Relaxed structures: C2/m Ni3Sn4(001) on Fm-3m Co2FeSi(100)

2 cells of Ni3Sn4(001) on 3 of Co2FeSi(100), with [010] along [011]; the film is strained by −2.2% and −2.3% in the plane and +2.4% along its normal. The learned potential PET-MAD placed the film on the substrate, for up to three pairs of terminations. DFT then relaxed up to 6 Å on each side of the interface, with the rest of the substrate held and the rest of the film rigid, and the same atoms of each slab alone.

The interface (30 Co, 15 Fe, 18 Ni, 15 Si and 24 Sn atoms), relaxed in r2SCAN+rVV10:
102
Lattice="3.9508 0 0 0 11.8524 0 0 0 40.96" pbc="T T F"
Si 0 0 6.683
Fe 1.975 1.975 6.683
Si 0 3.951 6.683
Fe 1.975 5.926 6.683
Si 0 7.902 6.683
Fe 1.975 9.877 6.683
Co 1.975 0 8.08
Co 0 1.975 8.08
Co 1.975 3.951 8.08
Co 0 5.926 8.08
Co 1.975 7.902 8.08
Co 0 9.877 8.08
Fe 0 0 9.477
Si 1.975 1.975 9.477
Fe 0 3.951 9.477
Si 1.975 5.926 9.477
Fe 0 7.902 9.477
Si 1.975 9.877 9.477
Co 1.975 0 10.874
Co 0 1.975 10.874
Co 1.975 3.951 10.874
Co 0 5.926 10.874
Co 1.975 7.902 10.874
Co 0 9.877 10.874
Si 0 0 12.271
Fe 1.975 1.975 12.271
Si 0 3.951 12.271
Fe 1.975 5.926 12.271
Si 0 7.902 12.271
Fe 1.975 9.877 12.271
Co 1.975 0 13.667
Co 0 1.975 13.667
Co 1.975 3.951 13.667
Co 0 5.926 13.667
Co 1.975 7.902 13.667
Co 0 9.877 13.667
Fe 0 0.005 15.068
Si 1.976 1.976 15.076
Fe 0 3.952 15.068
Si 1.975 5.931 15.072
Fe 0 7.905 15.078
Si 1.975 9.876 15.078
Co 1.975 0.004 16.435
Co 0 1.982 16.431
Co 1.975 3.953 16.436
Co 0 5.925 16.439
Co 1.975 7.902 16.436
Co 0 9.887 16.444
Fe 1.976 1.989 17.883
Si 0 3.966 17.864
Fe 1.976 5.903 17.873
Si 0 7.915 17.881
Fe 1.976 9.908 17.884
Si 0 11.845 17.86
Co 0 1.949 19.118
Co 1.975 7.874 19.094
Co 1.975 0.036 19.22
Co 1.975 3.973 19.218
Co 0 5.95 19.216
Co 0 9.9 19.198
Ni 1.976 1.994 20.785
Ni 0 7.918 20.78
Sn 0 3.736 20.926
Sn 1.976 9.692 20.867
Sn 1.976 6.255 21.13
Sn 0 0.369 21.221
Ni 1.976 4.079 22.448
Ni 0 9.992 22.419
Sn 1.976 1.715 23.34
Sn 0 7.628 23.314
Sn 0 4.472 24.029
Sn 1.976 10.389 24.007
Ni 0 0.209 24.067
Ni 1.976 6.144 24.065
Ni 1.976 0.567 25.767
Ni 0 6.494 25.767
Sn 0.001 2.283 25.882
Sn 1.976 8.21 25.882
Sn 1.976 5.003 26.53
Sn 0 10.929 26.53
Ni 1.976 2.728 27.492
Ni 0 8.654 27.492
Sn 1.975 0.456 28.452
Sn 0 6.382 28.452
Sn 0.001 3.179 29.098
Sn 1.976 9.105 29.098
Ni 1.975 4.893 29.215
Ni 3.95 10.819 29.215
Ni 3.95 5.239 30.881
Ni 1.975 11.165 30.881
Sn 3.949 0.99 31.044
Sn 1.974 6.916 31.044
Sn 1.974 3.714 31.594
Sn 3.949 9.64 31.594
Ni 1.973 1.388 32.604
Ni 3.949 7.314 32.604
Sn 3.947 5.069 33.703
Sn 1.972 10.995 33.703
Ni 1.971 3.489 34.067
Ni 3.947 9.415 34.067
Sn 3.948 1.872 34.212
Sn 1.973 7.798 34.212

The strained slab of C2/m Ni3Sn4(001) alone (18 Ni and 24 Sn atoms), relaxed in r2SCAN+rVV10:
42
Lattice="3.9508 0 0 0 11.8524 0 0 0 26.88" pbc="T T F"
Sn 3.95 3.67 6.71
Sn 1.975 9.596 6.71
Ni 1.975 2.024 6.867
Ni 3.95 7.95 6.867
Sn 3.95 0.429 7.254
Sn 1.975 6.355 7.254
Ni 1.975 4.085 8.328
Ni 0 10.011 8.328
Sn 1.975 1.773 9.333
Sn 0 7.699 9.333
Sn 0 4.497 9.872
Sn 1.975 10.423 9.872
Ni 0 0.246 10.021
Ni 1.975 6.172 10.021
Ni 1.976 0.6 11.713
Ni 0 6.526 11.713
Sn 0.001 2.315 11.829
Sn 1.976 8.242 11.829
Sn 1.976 5.035 12.477
Sn 0 10.961 12.477
Ni 1.976 2.76 13.438
Ni 0 8.686 13.438
Sn 1.975 0.488 14.399
Sn 0 6.414 14.399
Sn 0.001 3.211 15.044
Sn 1.976 9.137 15.044
Ni 1.975 4.925 15.162
Ni 3.95 10.851 15.162
Ni 3.95 5.271 16.828
Ni 1.975 11.197 16.828
Sn 3.95 1.022 16.99
Sn 1.974 6.948 16.99
Sn 1.974 3.746 17.541
Sn 3.949 9.672 17.541
Ni 1.973 1.42 18.55
Ni 3.949 7.346 18.55
Sn 3.948 5.101 19.65
Sn 1.972 11.027 19.65
Ni 1.972 3.521 20.014
Ni 3.947 9.448 20.014
Sn 3.948 1.904 20.158
Sn 1.973 7.83 20.158

The interface (30 Co, 15 Fe, 18 Ni, 15 Si and 24 Sn atoms), relaxed in r2SCAN+rVV10:
102
Lattice="3.9508 0 0 0 11.8524 0 0 0 40.96" pbc="T T F"
Co 1.975 0 6.566
Co 0 1.975 6.566
Co 1.975 3.951 6.566
Co 0 5.926 6.566
Co 1.975 7.902 6.566
Co 0 9.877 6.566
Fe 0 0 7.963
Si 1.975 1.975 7.963
Fe 0 3.951 7.963
Si 1.975 5.926 7.963
Fe 0 7.902 7.963
Si 1.975 9.877 7.963
Co 1.975 0 9.359
Co 0 1.975 9.359
Co 1.975 3.951 9.359
Co 0 5.926 9.359
Co 1.975 7.902 9.359
Co 0 9.877 9.359
Si 0 0 10.756
Fe 1.975 1.975 10.756
Si 0 3.951 10.756
Fe 1.975 5.926 10.756
Si 0 7.902 10.756
Fe 1.975 9.877 10.756
Co 1.975 0 12.153
Co 0 1.975 12.153
Co 1.975 3.951 12.153
Co 0 5.926 12.153
Co 1.975 7.902 12.153
Co 0 9.877 12.153
Fe 0 0 13.55
Si 1.975 1.975 13.55
Fe 0 3.951 13.55
Si 1.975 5.926 13.55
Fe 0 7.902 13.55
Si 1.975 9.877 13.55
Co 0 1.967 14.943
Co 1.975 3.941 14.925
Co 0 5.931 14.918
Co 1.975 7.916 14.943
Co 0 9.883 14.964
Co 1.975 11.846 14.952
Fe 1.975 1.96 16.32
Si 0 3.949 16.316
Fe 1.975 5.93 16.287
Si 0 7.917 16.353
Fe 1.975 9.889 16.378
Si 0 11.84 16.382
Co 0 5.901 17.647
Co 0 1.998 17.702
Co 1.976 3.96 17.676
Co 1.975 7.875 17.692
Co 1.976 0.018 17.784
Co 0 9.888 17.79
Si 1.975 5.912 18.983
Si 1.975 2.082 19.068
Si 1.976 9.755 19.054
Fe 0 3.93 19.185
Fe 3.95 0.205 19.298
Fe 3.95 7.703 19.291
Ni 0 9.861 20.528
Ni 1.975 4.012 20.659
Sn 1.975 11.669 21.087
Sn 0 5.785 21.176
Sn 0 2.538 21.605
Sn 1.976 8.337 21.571
Ni 0 0.221 22.55
Ni 1.976 6.117 22.747
Sn 0 9.764 23.509
Sn 1.976 3.817 23.605
Sn 1.975 0.615 24.235
Ni 0 2.306 24.293
Sn 0 6.585 24.287
Ni 1.976 8.296 24.288
Ni 1.975 2.676 26.018
Ni 0 8.602 26.018
Sn 0 4.392 26.133
Sn 1.976 10.318 26.133
Sn 0 1.185 26.782
Sn 1.976 7.112 26.782
Ni 1.976 4.836 27.743
Ni 0 10.762 27.743
Sn 1.975 2.564 28.703
Sn 0 8.491 28.703
Sn 0 5.288 29.349
Sn 1.976 11.214 29.349
Ni 3.95 1.075 29.467
Ni 1.975 7.001 29.467
Ni 1.975 1.421 31.132
Ni 3.95 7.347 31.132
Sn 3.949 3.098 31.295
Sn 1.974 9.024 31.295
Sn 1.974 5.822 31.846
Sn 3.949 11.748 31.846
Ni 1.973 3.497 32.855
Ni 3.948 9.423 32.855
Sn 1.972 1.251 33.954
Sn 3.947 7.177 33.954
Ni 1.971 5.598 34.318
Ni 3.947 11.524 34.318
Sn 3.948 3.981 34.463
Sn 1.973 9.907 34.463
